Relaxed point defects in KAlAs4 (Pnma)

Each is one defect in a periodic cell, named by the atoms that it adds and removes. Nearby atoms may have rearranged, and its site needn't be the most stable one. Unless it was free, the lattice is the bulk crystal's, which may come from another functional.

As in place of one K atom (Al12As49K11, charge -1, atomic moments summing to 0.5 μB), loosely relaxed in r2SCAN:
72
Lattice="9.8059 0 0 0 11.351 0 0 0 16.7773" pbc="T T T"
As 9.401 8.511 0.726
As 9.318 0.913 0.806
As 9.349 4.667 0.822
K 6.539 6.45 1.079
K 6.511 10.504 1.104
As 3.116 2.823 1.765
As 3.066 6.61 1.786
As 3.079 10.409 1.755
Al 1.591 0.962 2.219
Al 1.615 4.686 2.216
Al 1.606 8.508 2.208
As 7.701 2.68 2.71
As 5.909 1.122 3.705
As 5.696 4.745 3.736
As 5.601 8.458 3.737
As 4.122 2.872 4.01
As 4.087 10.376 3.989
As 3.92 6.641 4.096
As 9.103 6.644 4.293
As 9.045 10.452 4.277
As 0.955 0.876 4.629
As 9.227 2.848 4.572
As 0.984 4.817 4.613
As 0.908 8.543 4.577
Al 6.552 8.514 6.025
Al 6.62 0.975 6.077
Al 6.583 4.739 6.055
As 8.054 6.639 6.519
As 8.044 10.4 6.52
As 8.053 2.862 6.701
K 1.735 6.655 7.25
K 1.82 2.847 7.274
K 1.748 10.387 7.261
As 4.596 0.946 7.551
As 4.601 4.749 7.583
As 4.595 8.512 7.585
As 5.196 2.832 9.096
As 5.216 6.628 9.123
As 5.211 10.413 9.094
K 8.05 8.511 9.492
K 8.038 0.942 9.554
K 8.032 4.745 9.561
As 1.717 0.934 10.17
As 1.721 4.72 10.177
As 1.729 8.504 10.156
Al 3.207 2.826 10.613
Al 3.21 6.616 10.614
Al 3.215 10.397 10.606
As 8.946 2.835 12.207
As 8.96 6.626 12.18
As 8.948 10.39 12.155
As 0.761 0.918 12.443
As 0.779 8.5 12.434
As 0.771 4.708 12.455
As 5.679 0.905 12.644
As 5.665 4.709 12.634
As 5.665 8.482 12.668
As 4.054 2.822 12.93
As 4.036 6.609 12.943
As 4.042 10.397 12.936
Al 8.108 6.601 14.512
Al 8.132 10.381 14.504
Al 8.081 2.818 14.554
As 6.611 0.912 14.912
As 6.596 4.713 14.9
As 6.62 8.497 14.934
K 3.154 0.949 15.617
K 3.146 4.683 15.627
K 3.091 8.481 15.583
As 0.318 10.331 15.972
As 0.219 2.802 16.104
As 0.25 6.58 16.059

As in place of one Al atom (Al11As49K12, charge +2), relaxed in r2SCAN:
72
Lattice="9.8059 0 0 0 11.351 0 0 0 16.7773" pbc="T T T"
As 9.522 0.946 0.689
As 9.464 4.736 0.758
As 9.467 8.509 0.756
K 6.645 2.849 1.123
K 6.631 6.618 1.11
K 6.648 10.385 1.124
As 3.183 6.621 1.792
As 3.13 2.844 1.883
As 3.134 10.393 1.888
As 1.662 0.942 2.271
Al 1.614 4.785 2.275
Al 1.614 8.453 2.276
As 5.733 0.937 3.79
As 5.702 4.708 3.782
As 5.703 8.518 3.779
As 4.095 6.632 4.082
As 4.114 2.825 4.16
As 8.981 2.9 4.245
As 4.116 10.434 4.164
As 8.972 10.365 4.246
As 9.006 6.63 4.312
As 0.749 0.939 4.561
As 0.831 4.734 4.607
As 0.827 8.495 4.607
Al 6.582 0.946 6.124
Al 6.566 4.722 6.123
Al 6.564 8.519 6.123
As 8.089 2.833 6.526
As 8.081 10.41 6.532
As 8.031 6.621 6.557
K 1.753 2.854 7.308
K 1.722 6.617 7.308
K 1.752 10.384 7.305
As 4.592 0.947 7.614
As 4.58 4.722 7.615
As 4.577 8.521 7.615
As 5.231 2.834 9.129
As 5.231 6.619 9.116
As 5.231 10.404 9.128
K 8.073 0.946 9.57
K 8.071 4.732 9.561
K 8.072 8.512 9.558
As 1.754 0.943 10.21
As 1.756 4.726 10.225
As 1.758 8.511 10.225
Al 3.243 2.834 10.648
Al 3.249 6.62 10.641
Al 3.244 10.407 10.648
As 8.995 2.836 12.199
As 8.978 6.624 12.188
As 8.997 10.41 12.198
As 0.814 0.929 12.482
As 0.798 4.719 12.49
As 0.799 8.49 12.49
As 5.709 0.934 12.71
As 5.725 4.708 12.689
As 5.725 8.51 12.688
As 4.092 2.845 12.972
As 4.114 6.627 12.958
As 4.092 10.41 12.971
Al 8.128 2.832 14.508
Al 8.127 6.621 14.508
Al 8.13 10.41 14.506
As 6.658 0.944 14.995
As 6.655 4.723 14.973
As 6.655 8.516 14.972
K 3.199 0.951 15.549
K 3.167 4.757 15.538
K 3.17 8.494 15.54
As 0.36 2.857 16.017
As 0.318 6.622 16.015
As 0.362 10.387 16.014

As in place of one Al atom (Al11As49K12, charge -2), relaxed in r2SCAN:
72
Lattice="9.8059 0 0 0 11.351 0 0 0 16.7773" pbc="T T T"
As 9.525 0.929 0.488
As 9.541 4.695 0.731
As 9.62 8.487 0.664
K 6.588 2.865 1.18
K 6.765 6.629 1.217
K 6.809 10.393 1.22
As 3.23 6.557 1.845
As 3.269 10.381 1.795
As 3.111 2.683 1.943
Al 1.74 8.455 2.248
Al 1.738 4.64 2.265
As 1.021 11.143 2.262
As 5.831 0.965 3.831
As 5.844 4.772 3.841
As 5.793 8.542 3.839
As 4.167 2.859 4.091
As 4.182 6.641 4.116
As 4.183 10.474 4.141
As 8.931 2.949 4.266
As 0.767 0.929 4.386
As 9.001 6.624 4.368
As 8.925 10.363 4.414
As 0.799 4.734 4.568
As 0.831 8.535 4.565
Al 6.602 0.951 6.173
Al 6.605 4.753 6.18
Al 6.576 8.54 6.195
As 8.111 2.85 6.584
As 8.073 6.642 6.662
As 8.061 10.413 6.719
K 1.809 2.83 7.138
K 1.741 6.627 7.194
K 1.736 10.429 7.188
As 4.587 0.943 7.636
As 4.543 8.539 7.62
As 4.584 4.739 7.667
As 5.215 2.873 9.213
As 5.191 6.609 9.192
As 5.18 10.406 9.16
K 8.018 0.961 9.53
K 8.051 4.74 9.509
K 8.018 8.496 9.544
As 1.707 0.946 10.184
As 1.71 4.722 10.155
As 1.722 8.516 10.187
Al 3.187 6.607 10.649
Al 3.197 2.844 10.657
Al 3.193 10.414 10.663
As 8.892 2.853 12.135
As 8.886 10.394 12.121
As 8.916 6.616 12.163
As 0.695 0.929 12.431
As 0.734 4.704 12.427
As 0.719 8.514 12.435
As 5.633 0.948 12.687
As 5.591 4.709 12.737
As 5.617 8.482 12.723
As 3.978 2.806 13.011
As 3.969 6.624 13.005
As 4.019 10.425 13.008
Al 8.124 2.854 14.489
Al 8.121 6.587 14.506
Al 8.1 10.375 14.468
As 6.668 0.937 14.965
As 6.64 4.717 14.993
As 6.634 8.485 14.972
K 3.242 4.699 15.73
K 3.151 8.474 15.651
K 3.156 0.962 15.773
As 0.371 10.34 15.842
As 0.379 2.936 15.88
As 0.333 6.536 15.954

As in place of one Al atom (Al11As49K12, charge +1, atomic moments summing to 0.5 μB), relaxed in r2SCAN:
72
Lattice="9.8059 0 0 0 11.351 0 0 0 16.7773" pbc="T T T"
As 9.251 0.947 0.569
As 9.484 4.72 0.758
As 9.488 8.526 0.756
K 6.584 2.866 1.123
K 6.657 6.62 1.123
K 6.586 10.372 1.119
As 3.187 6.623 1.801
As 3.158 2.836 1.928
As 3.167 10.4 1.931
As 1.615 0.937 2.221
Al 1.647 4.764 2.279
Al 1.645 8.476 2.279
As 5.756 0.939 3.8
As 5.756 4.73 3.801
As 5.764 8.5 3.8
As 4.132 6.633 4.085
As 4.152 2.847 4.177
As 4.161 10.413 4.182
As 9.003 2.885 4.268
As 9.01 6.626 4.346
As 9 10.385 4.266
As 0.806 0.941 4.565
As 0.842 4.733 4.607
As 0.832 8.497 4.604
Al 6.594 0.946 6.13
Al 6.593 4.737 6.142
Al 6.595 8.505 6.144
As 8.092 2.832 6.547
As 8.091 10.412 6.549
As 8.074 6.62 6.614
K 1.759 2.85 7.281
K 1.741 6.62 7.281
K 1.76 10.389 7.275
As 4.6 0.948 7.623
As 4.592 4.727 7.62
As 4.591 8.515 7.619
As 5.234 2.836 9.14
As 5.229 6.618 9.132
As 5.231 10.403 9.138
K 8.072 0.946 9.548
K 8.073 4.731 9.553
K 8.071 8.513 9.555
As 1.754 0.943 10.203
As 1.753 4.725 10.205
As 1.753 8.509 10.206
Al 3.24 2.835 10.645
Al 3.239 6.618 10.64
Al 3.239 10.404 10.645
As 8.98 2.839 12.173
As 8.975 6.624 12.186
As 8.98 10.408 12.173
As 0.795 0.929 12.469
As 0.792 4.713 12.469
As 0.792 8.497 12.471
As 5.69 0.932 12.677
As 5.702 4.713 12.689
As 5.703 8.502 12.687
As 4.077 2.842 12.971
As 4.084 6.626 12.964
As 4.077 10.408 12.97
Al 8.127 2.841 14.493
Al 8.13 6.62 14.511
Al 8.128 10.401 14.491
As 6.667 0.943 14.97
As 6.647 4.726 14.962
As 6.649 8.512 14.961
K 3.195 0.948 15.592
K 3.151 4.743 15.568
K 3.153 8.505 15.57
As 0.323 2.835 16.001
As 0.315 6.621 16.023
As 0.326 10.408 15.998

As in place of one Al atom (Al11As49K12, charge -1, atomic moments summing to 0.5 μB), relaxed in r2SCAN:
72
Lattice="9.8059 0 0 0 11.351 0 0 0 16.7773" pbc="T T T"
As 9.493 0.949 0.479
As 9.557 4.699 0.728
As 9.615 8.495 0.667
K 6.575 2.869 1.175
K 6.763 6.633 1.207
K 6.8 10.393 1.216
As 3.227 10.397 1.83
As 3.118 2.682 1.949
As 3.237 6.567 1.851
Al 1.751 4.643 2.259
Al 1.729 8.447 2.259
As 0.959 11.187 2.261
As 5.807 0.963 3.831
As 5.855 4.772 3.827
As 5.754 8.556 3.834
As 4.173 2.872 4.094
As 4.185 6.627 4.118
As 4.146 10.49 4.139
As 8.949 2.921 4.237
As 8.991 6.63 4.347
As 0.768 0.937 4.411
As 8.924 10.36 4.434
As 0.794 4.733 4.551
As 0.82 8.515 4.577
Al 6.601 0.951 6.171
Al 6.62 4.747 6.162
Al 6.569 8.539 6.191
As 8.124 2.837 6.556
As 8.072 6.649 6.638
As 8.047 10.409 6.731
K 1.81 2.845 7.146
K 1.737 6.616 7.205
K 1.73 10.418 7.202
As 4.587 0.949 7.646
As 4.599 4.735 7.645
As 4.549 8.524 7.647
As 5.208 2.852 9.184
As 5.194 6.617 9.177
As 5.185 10.405 9.174
K 8.031 0.962 9.532
K 8.054 4.736 9.503
K 8.029 8.499 9.543
As 1.714 0.945 10.191
As 1.714 4.719 10.168
As 1.725 8.508 10.196
Al 3.198 2.839 10.66
Al 3.191 6.605 10.655
Al 3.192 10.408 10.67
As 8.902 2.848 12.14
As 8.895 10.397 12.122
As 8.912 6.614 12.158
As 0.706 0.927 12.438
As 0.734 4.707 12.434
As 0.717 8.502 12.442
As 5.637 0.935 12.7
As 5.621 4.707 12.726
As 5.628 8.486 12.719
As 4.001 2.822 13.011
As 3.995 6.614 13.003
As 4.018 10.415 13.014
Al 8.132 2.846 14.492
Al 8.125 6.593 14.505
Al 8.092 10.374 14.459
As 6.66 0.938 14.966
As 6.64 4.714 14.98
As 6.633 8.486 14.972
K 3.247 4.703 15.737
K 3.16 8.473 15.653
K 3.172 0.965 15.766
As 0.358 10.351 15.841
As 0.396 2.926 15.889
As 0.343 6.548 15.947

One K vacancy (Al24As96K23, charge -1), relaxed in r2SCAN:
143
Lattice="9.8059 -11.351 0 9.8059 11.351 0 0 0 16.7773" pbc="T T T"
As 9.476 0.968 0.745
As 9.476 4.709 0.745
As 9.473 -10.406 0.758
As 9.474 -6.617 0.758
As 9.478 -2.817 0.75
As 9.478 8.495 0.752
K 6.635 -4.674 1.14
K 16.444 -0.998 1.14
K 6.609 -0.714 1.119
K 16.44 2.839 1.142
K 6.61 6.392 1.12
As 12.951 -4.731 1.826
As 3.147 -0.94 1.826
As 12.966 -0.946 1.81
As 3.144 2.839 1.81
As 12.971 2.841 1.808
As 12.966 6.627 1.81
Al 11.472 0.95 2.243
Al 11.472 4.731 2.242
Al 11.47 -6.632 2.265
Al 11.472 -2.835 2.257
Al 1.664 0.96 2.264
Al 11.473 8.516 2.257
As 5.757 -6.613 3.784
As 15.562 -2.862 3.774
As 5.758 -2.809 3.774
As 15.563 0.941 3.785
As 5.752 0.984 3.774
As 5.754 4.699 3.774
As 13.941 -4.75 4.091
As 4.138 -4.714 4.069
As 13.943 -0.961 4.07
As 4.136 -0.925 4.09
As 4.116 2.839 4.068
As 13.939 2.838 4.067
As 9.024 -8.513 4.307
As 9.023 -4.727 4.303
As 9.031 -0.936 4.305
As 9.032 2.839 4.31
As 9.032 6.613 4.305
As 9.025 10.404 4.304
As 10.643 -6.615 4.6
As 10.647 -2.832 4.595
As 0.839 0.947 4.601
As 10.666 0.95 4.592
As 10.666 4.732 4.591
As 10.649 8.514 4.595
Al 6.58 -6.616 6.12
Al 6.581 -2.827 6.112
Al 16.387 -2.848 6.112
Al 16.386 0.943 6.121
Al 6.575 0.961 6.11
Al 6.576 4.716 6.111
As 8.059 -8.512 6.575
As 8.061 -4.722 6.571
As 17.866 -0.952 6.572
As 8.061 -0.934 6.571
As 8.076 2.838 6.587
As 8.062 6.612 6.571
K 11.554 -8.511 7.23
K 11.548 -4.73 7.231
K 1.74 -0.945 7.232
K 11.537 -0.943 7.233
K 11.533 2.839 7.234
K 11.539 6.619 7.232
As 4.583 -2.835 7.616
As 14.389 -2.84 7.617
As 4.582 0.947 7.623
As 14.387 0.947 7.621
As 4.583 4.728 7.623
As 14.387 4.729 7.621
As 5.215 -4.726 9.139
As 15.019 -4.728 9.143
As 5.214 -0.945 9.143
As 15.021 -0.947 9.139
As 5.213 2.838 9.145
As 15.022 2.839 9.143
K 8.061 -6.617 9.525
K 8.062 -2.829 9.522
K 17.869 0.944 9.524
K 8.058 0.955 9.528
K 8.054 4.723 9.528
K 8.062 8.505 9.523
As 11.533 -6.619 10.193
As 11.537 -2.836 10.189
As 1.729 0.944 10.193
As 11.541 0.945 10.196
As 11.54 4.731 10.196
As 11.537 8.512 10.19
Al 13.023 -4.727 10.642
Al 3.218 -0.948 10.642
Al 13.026 -0.947 10.642
Al 3.214 2.839 10.637
Al 13.024 2.839 10.642
Al 13.026 6.623 10.643
As 8.946 -8.515 12.174
As 8.951 -4.729 12.176
As 18.756 -0.95 12.176
As 8.957 -0.949 12.167
As 8.943 2.836 12.186
As 8.957 6.62 12.17
As 10.573 -10.404 12.461
As 10.573 -6.622 12.462
As 10.578 -2.836 12.46
As 10.574 0.951 12.465
As 10.574 4.725 12.465
As 10.578 8.513 12.46
As 5.675 -2.833 12.692
As 15.48 -2.841 12.693
As 5.686 0.941 12.661
As 15.477 0.944 12.693
As 5.684 4.736 12.662
As 15.477 4.733 12.693
As 13.857 -4.737 12.974
As 13.853 -0.951 12.98
As 4.051 -0.941 12.974
As 4.062 2.836 12.959
As 13.854 2.836 12.978
As 13.853 6.624 12.981
Al 8.124 -8.515 14.515
Al 8.128 -4.721 14.517
Al 17.933 -0.956 14.517
Al 8.131 -0.934 14.507
Al 8.111 2.837 14.542
Al 8.131 6.609 14.51
As 6.627 0.945 14.93
As 6.627 4.729 14.93
As 6.64 -6.617 14.958
As 6.641 -2.83 14.959
As 16.446 -2.847 14.959
As 16.445 0.939 14.958
K 12.969 -2.851 15.637
K 3.162 -2.823 15.637
K 12.958 0.944 15.634
K 12.959 4.732 15.635
K 13.027 -6.65 15.672
K 3.22 0.976 15.672
As 10.116 -8.512 16.017
As 10.121 -4.727 16.02
As 10.133 -0.937 16.005
As 10.13 2.838 15.998
As 10.134 6.614 16.007
As 10.12 10.403 16.021
